Relaxed crystal structures

ScH3 (Fm-3m), relaxed in r2SCAN:
{"group": "Fm-3m", "cell": {"a": 4.747}, "sites": [["Sc", "4a", 0, 0, 0], ["H", "4b", 0.5, 0.5, 0.5], ["H", "8c", 0.25, 0.25, 0.25]]}

ScAg3 (I4/mmm), relaxed in r2SCAN:
{"group": "I4/mmm", "cell": {"a": 4.194, "c": 8.224}, "sites": [["Sc", "2a", 0, 0, 0], ["Ag", "2b", 0, 0, 0.5], ["Ag", "4d", 0, 0.5, 0.25]]}

ScGe3 (Pm-3m), relaxed in r2SCAN:
{"group": "Pm-3m", "cell": {"a": 4.164}, "sites": [["Sc", "1a", 0, 0, 0], ["Ge", "3c", 0, 0.5, 0.5]]}

ScPb3 (Pm-3m), relaxed in r2SCAN:
{"group": "Pm-3m", "cell": {"a": 4.782}, "sites": [["Sc", "1a", 0, 0, 0], ["Pb", "3c", 0, 0.5, 0.5]]}

ScB3 (P6/mmm), relaxed in r2SCAN:
{"group": "P6/mmm", "cell": {"a": 5.266, "c": 3.635}, "sites": [["Sc", "2c", "1/3", "2/3", 0], ["B", "6k", 0.3337, 0, 0.5]]}

ScGe3 (Cmcm), relaxed in r2SCAN:
{"group": "Cmcm", "cell": {"a": 3.878, "b": 19.89, "c": 3.831}, "sites": [["Sc", "4c", 0, 0.0812, 0.25], ["Ge", "4c", 0, 0.4585, 0.25], ["Ge", "4c", 0, 0.6865, 0.25], ["Ge", "4c", 0, 0.8119, 0.25]]}

ScZn3 (Pm-3m), relaxed in r2SCAN:
{"group": "Pm-3m", "cell": {"a": 4.035}, "sites": [["Sc", "1a", 0, 0, 0], ["Zn", "3c", 0, 0.5, 0.5]]}

ScAu3 (I4/mmm), relaxed in r2SCAN:
{"group": "I4/mmm", "cell": {"a": 4.227, "c": 8.042}, "sites": [["Sc", "2a", 0, 0, 0], ["Au", "2b", 0, 0, 0.5], ["Au", "4d", 0, 0.5, 0.25]]}
